Relaxed point defects in Er6PtBr10 (P-1)

Each is one defect in a periodic cell, named by the atoms that it adds and removes. Nearby atoms may have rearranged, and its site needn't be the most stable one. Unless it was free, the lattice is the bulk crystal's, which may come from another functional.

One Er vacancy (Br30Er17Pt3, charge -3), loosely relaxed in r2SCAN+rVV10:
50
Lattice="-3.5308 5.4036 8.2582 -6.0227 3.2587 -8.2884 -11.8558 -8.5612 0.0783" pbc="T T T"
Pt -6.037 3.239 -8.251
Br -9.575 1.397 -7.505
Br -13.054 -0.5 -6.777
Er -15.818 -4.707 -6.64
Er -7.044 2.06 -6.071
Br -13.227 -4.154 -5.226
Br -11.996 2.51 -4.402
Br -4.793 2.488 -4.447
Br -8.478 0.831 -3.951
Br -11.778 -1.114 -2.951
Br -18.899 -1.072 -2.928
Br -8.346 -3.113 -2.257
Br -10.763 5.537 -2.31
Br -15.456 -3.075 -2.238
Er -13.21 1.233 -2.094
Er -9.084 -0.466 -1.6
Er -16.37 -0.575 -1.457
Br -7.25 3.908 -1.487
Br -11.918 -4.783 -1.43
Er -6.079 -2.176 -0.867
Er -13.224 -2.252 -0.75
Er -8.581 6.29 -0.786
Br -17.83 1.92 -0.697
Br -10.727 1.926 -0.743
Br -3.513 1.857 -0.705
Pt -14.275 0.06 0.032
Pt -7.158 -0.009 0.087
Br -10.72 -1.775 0.719
Er -8.05 2.364 0.701
Br -17.839 -1.758 0.805
Er -15.284 2.403 0.805
Er -12.954 -6.291 0.866
Er -5.039 0.669 1.444
Er -12.143 0.683 1.497
Br -9.532 4.839 1.513
Br -14.181 -3.701 1.572
Er -15.323 -1.103 2.146
Er -8.198 -1.133 2.117
Br -10.669 -5.396 2.31
Br -13.092 3.158 2.337
Br -5.861 3.224 2.25
Br -9.673 1.22 2.968
Br -2.507 1.169 3.028
Br -13.091 -0.704 3.898
Br -16.549 -2.392 4.481
Br -9.484 -2.411 4.493
Br -8.013 4.082 5.28
Er -14.355 -2.02 6.265
Br -8.335 0.556 6.807
Er -5.699 4.788 6.803

One Er vacancy (Br30Er17Pt3, charge -2, atomic moments summing to 0.7 μB), loosely relaxed in r2SCAN+rVV10:
50
Lattice="-3.5308 5.4036 8.2582 -6.0227 3.2587 -8.2884 -11.8558 -8.5612 0.0783" pbc="T T T"
Pt -6.032 3.239 -8.252
Br -9.594 1.41 -7.502
Br -13.083 -0.485 -6.817
Er -15.813 -4.711 -6.637
Er -7.029 2.07 -6.07
Br -13.225 -4.156 -5.231
Br -12.015 2.546 -4.417
Br -4.795 2.49 -4.443
Br -8.473 0.842 -3.925
Br -18.894 -1.079 -2.917
Br -11.781 -1.116 -2.947
Br -8.318 -3.09 -2.298
Br -10.774 5.537 -2.297
Br -15.461 -3.075 -2.236
Er -13.216 1.228 -2.083
Er -9.117 -0.478 -1.638
Er -16.367 -0.576 -1.454
Br -7.26 3.874 -1.469
Br -11.93 -4.788 -1.433
Er -6.066 -2.216 -0.869
Er -13.243 -2.267 -0.75
Er -8.574 6.295 -0.788
Br -3.549 1.838 -0.672
Br -17.826 1.914 -0.693
Br -10.718 1.918 -0.748
Pt -14.267 0.055 0.035
Pt -7.163 0 0.078
Br -10.678 -1.767 0.692
Er -8.085 2.401 0.712
Br -17.839 -1.764 0.803
Er -15.283 2.386 0.812
Er -12.935 -6.285 0.865
Er -12.15 0.68 1.504
Er -5.02 0.678 1.482
Br -9.537 4.841 1.515
Br -14.167 -3.703 1.577
Er -15.325 -1.11 2.147
Er -8.178 -1.134 2.091
Br -10.669 -5.407 2.315
Br -13.086 3.162 2.323
Br -5.887 3.209 2.254
Br -9.631 1.209 2.947
Br -2.507 1.169 3.033
Br -13.086 -0.708 3.892
Br -16.548 -2.398 4.486
Br -9.451 -2.423 4.475
Br -8.061 4.148 5.322
Er -14.347 -2.021 6.263
Br -8.342 0.556 6.813
Er -5.682 4.788 6.803

One Pt vacancy (Br30Er18Pt2, charge +2, atomic moments summing to 1.4 μB), loosely relaxed in r2SCAN+rVV10:
50
Lattice="-3.5308 5.4036 8.2582 -6.0227 3.2587 -8.2884 -11.8558 -8.5612 0.0783" pbc="T T T"
Er -15.834 -4.775 -6.802
Er -7.038 2.182 -6.236
Br -13.367 -4.261 -5.288
Br -4.855 2.542 -4.478
Br -11.992 2.544 -4.416
Br -8.26 0.886 -3.891
Br -11.757 -1.091 -2.975
Br -18.955 -1.122 -2.931
Br -15.454 -3.094 -2.274
Br -8.307 -3.048 -2.28
Br -10.737 5.65 -2.253
Er -13.223 1.233 -2.072
Er -6.073 1.265 -2.096
Er -16.381 -0.607 -1.521
Er -9.22 -0.552 -1.542
Br -7.291 3.853 -1.473
Br -11.895 -4.875 -1.439
Br -14.348 3.82 -1.41
Er -13.233 -2.299 -0.81
Er -6.077 -2.251 -0.832
Er -8.547 6.408 -0.777
Br -17.884 1.871 -0.73
Br -10.719 1.901 -0.683
Br -3.515 1.914 -0.723
Pt -14.281 0.025 0.027
Pt -7.123 0.075 0.014
Br -10.69 -1.804 0.719
Er -12.859 -6.309 0.814
Br -17.891 -1.815 0.759
Br -3.522 -1.772 0.767
Er -8.176 2.398 0.846
Er -15.331 2.35 0.87
Br -14.118 -3.753 1.509
Br -7.056 -3.723 1.451
Br -9.515 4.975 1.475
Er -12.182 0.65 1.582
Er -5.023 0.707 1.561
Er -15.335 -1.166 2.133
Er -8.185 -1.136 2.109
Br -10.671 -5.552 2.294
Br -13.1 3.145 2.317
Br -5.954 3.192 2.314
Br -9.648 1.19 3.015
Br -2.449 1.221 2.969
Br -13.147 -0.787 3.927
Br -16.551 -2.442 4.515
Br -9.415 -2.446 4.455
Br -8.04 4.361 5.326
Er -14.368 -2.082 6.274
Er -5.572 4.875 6.838

One Pt vacancy (Br30Er18Pt2, charge +4), loosely relaxed in r2SCAN+rVV10:
50
Lattice="-3.5308 5.4036 8.2582 -6.0227 3.2587 -8.2884 -11.8558 -8.5612 0.0783" pbc="T T T"
Er -15.892 -4.829 -6.826
Br -16.71 -2.376 -6.023
Er -7.17 1.94 -5.944
Br -13.446 -4.29 -5.368
Br -4.898 2.515 -4.481
Br -11.976 2.529 -4.417
Br -8.342 0.784 -3.766
Br -11.758 -1.079 -2.96
Br -19.014 -1.065 -2.878
Br -15.478 -3.105 -2.273
Br -8.281 -3.073 -2.299
Er -13.22 1.265 -2.083
Er -6.038 1.252 -2.057
Er -16.362 -0.598 -1.556
Er -9.251 -0.637 -1.459
Br -7.36 3.84 -1.497
Br -11.896 -4.831 -1.441
Br -14.322 3.839 -1.42
Er -13.254 -2.26 -0.836
Er -6.086 -2.29 -0.824
Er -8.528 6.315 -0.765
Br -17.937 1.836 -0.719
Br -10.683 1.911 -0.72
Br -3.428 1.883 -0.693
Pt -14.301 0.048 0.016
Pt -7.105 0.051 0.023
Br -17.977 -1.784 0.731
Er -12.878 -6.208 0.808
Br -10.727 -1.813 0.758
Br -3.468 -1.738 0.757
Er -15.321 2.388 0.861
Er -8.153 2.36 0.874
Br -14.048 -3.739 1.534
Br -7.084 -3.74 1.458
Er -12.156 0.737 1.498
Br -9.511 4.93 1.478
Er -5.043 0.697 1.594
Er -15.369 -1.152 2.095
Er -8.188 -1.167 2.122
Br -13.127 3.171 2.338
Br -5.927 3.204 2.31
Br -2.39 1.164 2.916
Br -9.649 1.178 2.998
Br -13.064 -0.687 3.802
Br -16.509 -2.416 4.519
Br -9.431 -2.432 4.455
Br -7.961 4.388 5.404
Er -14.235 -1.842 5.981
Br -4.693 2.474 6.061
Er -5.518 4.923 6.859

One Pt vacancy (Br30Er18Pt2, charge -2, atomic moments summing to 3.2 μB), relaxed in r2SCAN+rVV10:
50
Lattice="-3.5308 5.4036 8.2582 -6.0227 3.2587 -8.2884 -11.8558 -8.5612 0.0783" pbc="T T T"
Br -9.621 1.373 -7.499
Er -15.877 -4.797 -6.928
Br -13.091 -0.473 -6.808
Er -7.04 2.233 -6.397
Br -13.376 -4.254 -5.297
Br -4.872 2.551 -4.515
Br -11.982 2.559 -4.41
Br -8.256 0.85 -3.901
Br -18.935 -1.106 -3
Br -11.759 -1.114 -2.929
Br -15.499 -3.052 -2.281
Br -8.279 -3.046 -2.288
Br -10.732 5.648 -2.239
Er -6.04 1.294 -2.134
Er -13.258 1.208 -2.05
Er -9.169 -0.521 -1.532
Br -7.26 3.893 -1.497
Br -11.916 -4.843 -1.432
Er -16.487 -0.583 -1.424
Er -6.04 -2.219 -0.806
Br -3.552 1.992 -0.79
Er -13.298 -2.324 -0.746
Br -10.719 1.887 -0.694
Er -8.547 6.563 -0.745
Pt -14.319 0.007 0.045
Pt -7.087 0.09 -0.005
Br -10.689 -1.789 0.733
Er -12.859 -6.463 0.783
Br -17.855 -1.893 0.828
Er -15.366 2.317 0.843
Er -8.109 2.422 0.783
Br -14.148 -3.792 1.536
Er -4.92 0.682 1.463
Br -9.489 4.943 1.469
Er -12.238 0.619 1.57
Er -8.15 -1.11 2.088
Er -15.368 -1.195 2.173
Br -10.675 -5.55 2.278
Br -13.128 3.144 2.325
Br -5.908 3.152 2.317
Br -9.648 1.212 2.967
Br -2.47 1.206 3.038
Br -13.15 -0.752 3.938
Br -9.425 -2.461 4.448
Br -16.534 -2.451 4.553
Br -8.03 4.354 5.335
Er -14.366 -2.134 6.434
Br -8.314 0.571 6.846
Er -5.529 4.897 6.965
Br -11.785 -1.272 7.536

One Pt vacancy (Br30Er18Pt2, charge -4, atomic moments summing to 3.3 μB), loosely relaxed in r2SCAN+rVV10:
50
Lattice="-3.5308 5.4036 8.2582 -6.0227 3.2587 -8.2884 -11.8558 -8.5612 0.0783" pbc="T T T"
Br -9.555 1.144 -7.488
Er -15.855 -4.812 -6.969
Br -13.075 -0.446 -6.78
Er -7.048 2.225 -6.433
Br -13.411 -4.199 -5.228
Br -8.429 4.437 -5.163
Br -4.894 2.545 -4.524
Br -11.943 2.509 -4.375
Br -8.219 0.797 -3.888
Br -11.79 -1.161 -2.893
Br -8.235 -3.013 -2.292
Br -15.721 -2.948 -2.271
Br -10.71 5.653 -2.244
Er -13.345 1.157 -2.074
Er -5.956 1.261 -2.139
Er -9.132 -0.501 -1.482
Br -7.239 3.866 -1.501
Br -11.936 -4.797 -1.391
Er -16.803 -0.49 -1.24
Br -3.481 2.134 -0.947
Er -13.494 -2.325 -0.799
Er -5.962 -2.218 -0.801
Br -10.742 1.846 -0.712
Er -8.526 6.606 -0.746
Pt -7.011 0.079 -0.011
Pt -14.399 0.02 0.052
Br -10.664 -1.747 0.75
Er -12.885 -6.506 0.784
Er -15.439 2.325 0.838
Er -7.911 2.425 0.837
Br -17.923 -2.027 0.981
Er -4.601 0.586 1.267
Br -9.47 4.897 1.429
Br -14.169 -3.768 1.537
Er -12.273 0.6 1.519
Er -8.06 -1.058 2.114
Er -15.447 -1.167 2.183
Br -10.701 -5.551 2.282
Br -5.683 3.043 2.308
Br -13.167 3.112 2.331
Br -9.615 1.26 2.931
Br -13.186 -0.698 3.928
Br -9.464 -2.411 4.415
Br -16.516 -2.449 4.565
Br -12.981 -4.339 5.199
Br -7.995 4.296 5.258
Er -14.362 -2.128 6.473
Br -8.33 0.548 6.816
Er -5.561 4.912 7.011
Br -11.85 -1.052 7.531

One Pt vacancy (Br30Er18Pt2, charge +3, atomic moments summing to 0.6 μB), loosely relaxed in r2SCAN+rVV10:
50
Lattice="-3.5308 5.4036 8.2582 -6.0227 3.2587 -8.2884 -11.8558 -8.5612 0.0783" pbc="T T T"
Er -15.757 -4.775 -6.701
Er -7.052 2.156 -6.249
Br -13.288 -4.273 -5.273
Br -4.836 2.499 -4.485
Br -12.023 2.568 -4.433
Br -8.258 0.882 -3.852
Br -11.787 -1.091 -2.973
Br -18.985 -1.12 -2.881
Br -15.451 -3.071 -2.31
Br -8.315 -3.056 -2.295
Br -10.727 5.644 -2.252
Er -13.209 1.263 -2.058
Er -6.045 1.298 -2.102
Er -9.239 -0.578 -1.553
Er -16.403 -0.612 -1.487
Br -11.877 -4.939 -1.401
Br -7.298 3.856 -1.429
Er -6.096 -2.243 -0.86
Er -13.24 -2.332 -0.818
Br -17.89 1.875 -0.709
Br -10.679 1.907 -0.726
Br -3.484 1.916 -0.722
Er -8.634 6.491 -0.695
Pt -14.295 0.022 0.021
Pt -7.122 0.084 0.008
Br -10.706 -1.812 0.719
Br -17.933 -1.815 0.777
Br -3.569 -1.774 0.781
Er -15.328 2.406 0.841
Er -12.859 -6.395 0.851
Er -8.146 2.414 0.875
Br -7.06 -3.676 1.45
Br -14.119 -3.806 1.481
Er -12.163 0.685 1.503
Br -9.559 4.94 1.505
Er -5.007 0.739 1.565
Er -15.347 -1.224 2.1
Er -8.226 -1.116 2.12
Br -10.633 -5.547 2.223
Br -13.129 3.13 2.34
Br -5.94 3.199 2.345
Br -9.676 1.2 3.003
Br -2.438 1.204 3
Br -13.112 -0.747 3.837
Br -16.524 -2.458 4.508
Br -9.405 -2.472 4.491
Br -8.061 4.371 5.327
Er -14.298 -2.021 6.109
Br -8.318 0.586 6.852
Er -5.594 4.83 6.865

One Pt vacancy (Br30Er18Pt2, charge +1, atomic moments summing to 2.2 μB), loosely relaxed in r2SCAN+rVV10:
50
Lattice="-3.5308 5.4036 8.2582 -6.0227 3.2587 -8.2884 -11.8558 -8.5612 0.0783" pbc="T T T"
Er -15.878 -4.699 -6.855
Er -7.052 2.145 -6.252
Br -13.384 -4.261 -5.309
Br -4.843 2.505 -4.536
Br -11.985 2.528 -4.412
Br -8.249 0.876 -3.884
Br -11.757 -1.094 -2.958
Br -18.968 -1.082 -2.932
Br -15.48 -3.083 -2.278
Br -8.299 -3.041 -2.296
Er -13.238 1.222 -2.051
Er -6.037 1.277 -2.102
Br -11.926 -4.842 -1.453
Er -16.393 -0.588 -1.498
Er -9.21 -0.537 -1.536
Br -7.256 3.871 -1.477
Br -14.335 3.824 -1.427
Er -13.269 -2.287 -0.788
Er -6.078 -2.259 -0.827
Er -8.58 6.419 -0.804
Br -17.861 1.914 -0.745
Br -10.714 1.899 -0.686
Br -3.477 1.879 -0.714
Pt -14.308 0.021 0.049
Pt -7.104 0.073 -0.009
Br -10.696 -1.804 0.729
Er -12.792 -6.314 0.815
Br -17.935 -1.771 0.772
Br -3.537 -1.789 0.772
Er -8.152 2.387 0.822
Er -15.325 2.349 0.866
Br -14.138 -3.789 1.511
Br -7.072 -3.729 1.461
Er -5.028 0.691 1.545
Br -9.495 4.949 1.466
Er -12.207 0.631 1.581
Er -15.362 -1.185 2.148
Er -8.171 -1.129 2.092
Br -10.656 -5.485 2.333
Br -13.107 3.142 2.335
Br -5.941 3.185 2.312
Br -2.434 1.192 2.939
Br -9.649 1.186 2.996
Br -13.173 -0.774 3.95
Br -9.418 -2.435 4.449
Br -16.55 -2.429 4.559
Br -8.022 4.353 5.35
Br -4.717 2.343 5.983
Er -14.372 -2.065 6.345
Er -5.509 4.825 6.884

One Pt vacancy (Br30Er18Pt2, charge -1, atomic moments summing to 0.8 μB), relaxed in r2SCAN+rVV10:
50
Lattice="-3.5308 5.4036 8.2582 -6.0227 3.2587 -8.2884 -11.8558 -8.5612 0.0783" pbc="T T T"
Br -13.105 -0.488 -6.782
Er -15.729 -4.705 -6.669
Er -7.045 2.085 -6.107
Br -13.213 -4.243 -5.206
Br -4.806 2.527 -4.355
Br -11.973 2.564 -4.39
Br -8.333 0.831 -3.816
Br -11.754 -1.133 -2.931
Br -19.025 -1.069 -2.84
Br -8.281 -3.069 -2.274
Br -15.485 -3.046 -2.319
Br -10.637 5.663 -2.224
Er -13.242 1.224 -2.083
Er -6.105 1.314 -2.08
Er -16.415 -0.568 -1.461
Er -9.206 -0.581 -1.471
Br -11.887 -4.912 -1.391
Br -7.213 3.889 -1.442
Er -13.298 -2.317 -0.762
Er -6.049 -2.243 -0.776
Br -3.428 1.85 -0.722
Br -17.813 1.943 -0.736
Br -10.7 1.906 -0.724
Er -8.784 6.989 -0.562
Pt -14.292 0.028 0.01
Pt -7.113 0.069 0.028
Er -12.624 -6.89 0.602
Br -17.978 -1.752 0.759
Br -10.707 -1.808 0.761
Br -3.594 -1.844 0.775
Er -15.357 2.34 0.813
Er -8.108 2.414 0.798
Br -9.52 5.01 1.429
Br -14.194 -3.789 1.48
Er -12.2 0.68 1.509
Er -4.991 0.668 1.499
Er -15.303 -1.214 2.118
Er -8.166 -1.125 2.121
Br -10.769 -5.564 2.262
Br -13.125 3.166 2.311
Br -5.922 3.145 2.356
Br -2.382 1.168 2.879
Br -9.651 1.233 2.969
Br -13.073 -0.733 3.853
Br -9.434 -2.464 4.428
Br -16.601 -2.427 4.395
Br -8.194 4.344 5.243
Er -14.361 -1.985 6.144
Er -5.679 4.803 6.708
Br -8.3 0.586 6.822

One Pt vacancy (Br30Er18Pt2, charge -3, atomic moments summing to 4 μB), loosely relaxed in r2SCAN+rVV10:
50
Lattice="-3.5308 5.4036 8.2582 -6.0227 3.2587 -8.2884 -11.8558 -8.5612 0.0783" pbc="T T T"
Br -9.607 1.2 -7.505
Er -15.889 -4.803 -6.96
Br -13.09 -0.453 -6.779
Er -7.071 2.231 -6.433
Br -13.407 -4.234 -5.287
Br -8.444 4.452 -5.16
Br -4.908 2.555 -4.528
Br -11.947 2.529 -4.399
Br -8.254 0.814 -3.894
Br -11.781 -1.137 -2.909
Br -15.651 -2.968 -2.277
Br -8.278 -3.023 -2.295
Er -6.015 1.283 -2.158
Br -10.686 5.654 -2.245
Er -13.321 1.172 -2.067
Er -9.155 -0.504 -1.488
Br -7.235 3.886 -1.478
Br -11.954 -4.816 -1.402
Er -16.717 -0.513 -1.311
Br -3.54 2.077 -0.921
Er -13.429 -2.306 -0.786
Er -6.017 -2.251 -0.814
Br -10.728 1.865 -0.7
Er -8.502 6.605 -0.742
Pt -7.018 0.07 -0.018
Pt -14.387 0.028 0.056
Br -10.68 -1.766 0.738
Er -12.905 -6.505 0.78
Er -7.977 2.404 0.823
Er -15.39 2.349 0.851
Br -17.868 -1.978 0.958
Er -4.687 0.612 1.349
Br -9.451 4.915 1.441
Br -14.171 -3.786 1.517
Er -12.251 0.603 1.527
Er -8.085 -1.074 2.104
Er -15.393 -1.184 2.195
Br -10.721 -5.554 2.283
Br -13.129 3.121 2.333
Br -5.755 3.067 2.313
Br -9.625 1.235 2.947
Br -13.154 -0.716 3.932
Br -9.46 -2.43 4.437
Br -16.499 -2.456 4.565
Br -12.962 -4.352 5.198
Br -7.999 4.334 5.326
Er -14.336 -2.133 6.471
Br -8.316 0.551 6.817
Er -5.518 4.902 6.999
Br -11.8 -1.101 7.542

One Pt vacancy (Br30Er18Pt2, charge -5, atomic moments summing to 2.6 μB), loosely relaxed in r2SCAN+rVV10:
50
Lattice="-3.5308 5.4036 8.2582 -6.0227 3.2587 -8.2884 -11.8558 -8.5612 0.0783" pbc="T T T"
Br -9.528 1.061 -7.392
Er -15.724 -4.819 -6.971
Br -13.04 -0.43 -6.783
Er -7.022 2.237 -6.433
Br -8.429 4.431 -5.154
Br -13.377 -4.155 -5.09
Br -4.865 2.533 -4.526
Br -11.953 2.493 -4.358
Br -8.183 0.799 -3.872
Br -11.793 -1.165 -2.898
Br -8.193 -2.974 -2.304
Br -15.77 -2.912 -2.272
Br -10.755 5.656 -2.231
Er -13.354 1.154 -2.075
Er -5.891 1.225 -2.116
Er -9.118 -0.495 -1.474
Br -7.256 3.85 -1.506
Br -11.91 -4.776 -1.374
Er -16.885 -0.455 -1.145
Br -3.44 2.243 -0.975
Er -13.533 -2.323 -0.82
Er -5.873 -2.176 -0.803
Er -8.556 6.619 -0.754
Br -10.749 1.845 -0.712
Pt -14.396 0.015 0.038
Pt -7.01 0.084 -0.001
Er -12.851 -6.52 0.792
Br -10.657 -1.747 0.751
Er -15.532 2.275 0.842
Er -7.872 2.422 0.858
Br -17.967 -2.144 1.011
Er -4.521 0.555 1.182
Br -9.496 4.875 1.411
Br -14.151 -3.751 1.544
Er -12.288 0.593 1.512
Er -8.052 -1.055 2.114
Er -15.516 -1.126 2.153
Br -10.652 -5.558 2.269
Br -5.636 3.013 2.31
Br -13.212 3.072 2.343
Br -9.613 1.264 2.936
Br -13.225 -0.7 3.909
Br -9.455 -2.395 4.398
Br -16.541 -2.434 4.563
Br -8.03 4.253 5.127
Br -12.979 -4.332 5.193
Er -14.385 -2.138 6.47
Br -8.366 0.529 6.822
Er -5.682 4.918 7.007
Br -11.879 -0.961 7.431

One Br vacancy (Br29Er18Pt3, charge -3, atomic moments summing to 1.3 μB), loosely relaxed in r2SCAN+rVV10:
50
Lattice="-3.5308 5.4036 8.2582 -6.0227 3.2587 -8.2884 -11.8558 -8.5612 0.0783" pbc="T T T"
Pt -17.872 -5.302 -8.201
Br -13.134 -0.535 -6.804
Er -15.76 -4.691 -6.71
Er -7.122 2.083 -6.18
Br -13.216 -4.192 -5.251
Br -4.866 2.52 -4.423
Br -8.363 0.843 -3.885
Br -11.783 -1.116 -3.181
Br -18.855 -1.107 -2.896
Br -8.538 -3.026 -2.324
Br -15.254 -3.082 -2.192
Er -13.105 1.196 -2.054
Er -6.207 1.169 -2.107
Er -16.22 -0.63 -1.45
Br -11.914 -4.809 -1.438
Br -7.169 3.84 -1.447
Er -9.614 -0.551 -1.23
Er -6.353 -2.341 -0.852
Br -10.675 2.27 -0.91
Er -8.524 6.336 -0.792
Br -3.602 1.829 -0.725
Br -17.769 1.869 -0.682
Er -12.862 -2.108 -0.633
Pt -7.21 -0.005 -0.023
Pt -14.216 0.077 0.071
Br -3.621 -1.825 0.724
Er -12.881 -6.234 0.848
Br -17.809 -1.767 0.813
Er -8.321 2.254 0.795
Er -15.111 2.409 0.886
Er -11.831 0.56 1.307
Er -5.184 0.58 1.523
Br -9.406 4.923 1.539
Br -14.139 -3.725 1.552
Er -8.608 -1.154 1.939
Er -15.18 -1.094 2.171
Br -6.031 3.115 2.283
Br -12.882 3.178 2.251
Br -10.659 -5.454 2.361
Br -2.549 1.185 2.948
Br -9.646 1.302 3.183
Br -6.135 -0.729 3.823
Br -13.038 -0.697 3.953
Br -9.417 -2.459 4.493
Br -16.535 -2.403 4.49
Br -8.178 4.27 5.314
Br -4.693 2.344 5.918
Er -14.269 -1.99 6.243
Br -8.34 0.602 6.817
Er -5.633 4.801 6.775

One Br vacancy (Br29Er18Pt3, charge -2, atomic moments summing to 0.7 μB), relaxed in r2SCAN+rVV10:
50
Lattice="-3.5308 5.4036 8.2582 -6.0227 3.2587 -8.2884 -11.8558 -8.5612 0.0783" pbc="T T T"
Pt -17.872 -5.299 -8.2
Br -13.141 -0.508 -6.789
Er -15.762 -4.685 -6.703
Er -7.118 2.096 -6.178
Br -13.214 -4.192 -5.25
Br -4.882 2.522 -4.41
Br -8.391 0.868 -3.863
Br -11.795 -1.116 -3.208
Br -18.863 -1.105 -2.901
Br -8.535 -3.066 -2.269
Br -10.724 5.574 -2.341
Br -15.269 -3.086 -2.201
Er -13.12 1.19 -2.051
Er -6.199 1.168 -2.102
Er -16.246 -0.634 -1.454
Br -7.145 3.85 -1.455
Br -11.906 -4.799 -1.439
Er -9.555 -0.58 -1.361
Er -6.315 -2.316 -0.834
Br -10.632 2.191 -0.834
Er -8.526 6.342 -0.794
Er -12.912 -2.119 -0.674
Br -3.608 1.824 -0.733
Br -17.773 1.88 -0.678
Pt -7.265 0.014 -0.006
Pt -14.229 0.07 0.067
Br -3.631 -1.831 0.721
Br -17.818 -1.769 0.817
Er -8.22 2.351 0.805
Er -12.872 -6.226 0.85
Er -15.134 2.402 0.879
Er -11.899 0.519 1.337
Br -14.137 -3.718 1.537
Er -5.168 0.576 1.502
Br -9.423 4.93 1.546
Er -8.526 -1.184 2.001
Er -15.203 -1.108 2.172
Br -12.879 3.146 2.25
Br -5.969 3.125 2.294
Br -10.657 -5.445 2.365
Br -2.566 1.184 2.94
Br -9.639 1.303 3.086
Br -6.143 -0.68 3.848
Br -13.033 -0.699 3.933
Br -9.423 -2.455 4.497
Br -16.537 -2.398 4.49
Br -8.192 4.265 5.311
Er -14.27 -1.985 6.242
Br -8.361 0.603 6.813
Er -5.623 4.798 6.765

One Br vacancy (Br29Er18Pt3, charge -4, atomic moments summing to 0.7 μB), loosely relaxed in r2SCAN+rVV10:
50
Lattice="-3.5308 5.4036 8.2582 -6.0227 3.2587 -8.2884 -11.8558 -8.5612 0.0783" pbc="T T T"
Pt -6.018 3.257 -8.279
Br -13.156 -0.54 -6.822
Er -15.759 -4.69 -6.722
Er -7.124 2.087 -6.183
Br -13.237 -4.192 -5.244
Br -4.861 2.53 -4.424
Br -8.357 0.859 -3.894
Br -11.77 -1.169 -3.239
Br -18.882 -1.116 -2.907
Br -8.576 -3.035 -2.314
Br -15.277 -3.093 -2.185
Er -6.206 1.165 -2.111
Er -13.033 1.136 -2.012
Er -16.224 -0.627 -1.475
Br -11.926 -4.802 -1.43
Br -7.154 3.845 -1.447
Er -9.663 -0.528 -1.212
Er -6.379 -2.347 -0.879
Br -10.642 2.299 -0.91
Er -8.519 6.331 -0.781
Br -3.6 1.84 -0.721
Br -17.78 1.873 -0.689
Er -12.844 -2.05 -0.65
Pt -7.178 -0.008 -0.029
Pt -14.281 0.082 0.096
Br -3.619 -1.829 0.734
Er -12.884 -6.233 0.848
Br -17.819 -1.77 0.816
Er -8.345 2.233 0.793
Er -15.09 2.424 0.903
Er -11.794 0.539 1.216
Er -5.183 0.582 1.534
Br -14.14 -3.727 1.56
Br -9.387 4.936 1.564
Er -8.588 -1.139 1.94
Er -15.185 -1.097 2.191
Br -12.844 3.188 2.225
Br -6.026 3.117 2.28
Br -10.659 -5.454 2.362
Br -2.536 1.194 2.964
Br -9.667 1.294 3.191
Br -6.118 -0.734 3.838
Br -13.045 -0.72 3.966
Br -9.393 -2.466 4.488
Br -16.566 -2.395 4.511
Br -8.167 4.27 5.304
Br -4.693 2.353 5.92
Er -14.274 -1.987 6.243
Br -8.331 0.606 6.831
Er -5.643 4.801 6.792

One interstitial Er atom (Br30Er19Pt3, charge +3), relaxed in r2SCAN+rVV10:
52
Lattice="-3.5308 5.4036 8.2582 -6.0227 3.2587 -8.2884 -11.8558 -8.5612 0.0783" pbc="T T T"
Er -15.775 -4.804 -6.744
Br -13.144 -0.501 -6.699
Er -7.101 2.043 -6.189
Br -13.241 -4.153 -5.165
Er -14.32 -1.681 -4.451
Br -11.971 2.465 -4.42
Br -4.849 2.507 -4.447
Br -8.338 0.827 -3.83
Br -11.868 -1.154 -3.072
Br -18.856 -1.069 -2.938
Br -15.447 -3.084 -2.317
Br -8.353 -3.108 -2.183
Er -6.082 1.251 -2.109
Er -13.168 1.319 -2.008
Er -9.212 -0.573 -1.503
Br -7.139 3.855 -1.479
Br -11.917 -4.767 -1.404
Er -16.44 -0.544 -1.337
Er -6.065 -2.209 -0.876
Er -8.589 6.3 -0.877
Br -3.55 1.897 -0.751
Br -17.818 1.938 -0.664
Br -10.678 1.896 -0.726
Er -13.189 -2.271 -0.629
Pt -7.132 0.059 0.01
Pt -14.259 0.064 0.055
Br -3.608 -1.852 0.722
Er -12.953 -6.303 0.815
Br -17.835 -1.833 0.829
Br -10.696 -1.784 0.783
Er -15.253 2.413 0.784
Er -8.092 2.418 0.834
Br -9.532 4.861 1.442
Er -5.012 0.676 1.535
Br -14.123 -3.743 1.611
Er -12.141 0.735 1.574
Er -8.196 -1.01 2.147
Er -15.273 -1.203 2.159
Br -5.886 3.177 2.315
Br -10.566 -5.404 2.357
Br -13.128 3.204 2.352
Br -2.487 1.15 2.989
Br -9.654 1.265 3.023
Br -13.066 -0.687 3.894
Br -9.486 -2.445 4.446
Br -16.569 -2.331 4.483
Br -8.152 4.329 5.226
Br -4.769 2.261 5.939
Er -14.319 -1.982 6.211
Br -8.424 0.572 6.738
Er -5.645 4.764 6.716
Pt -3.534 5.382 8.238
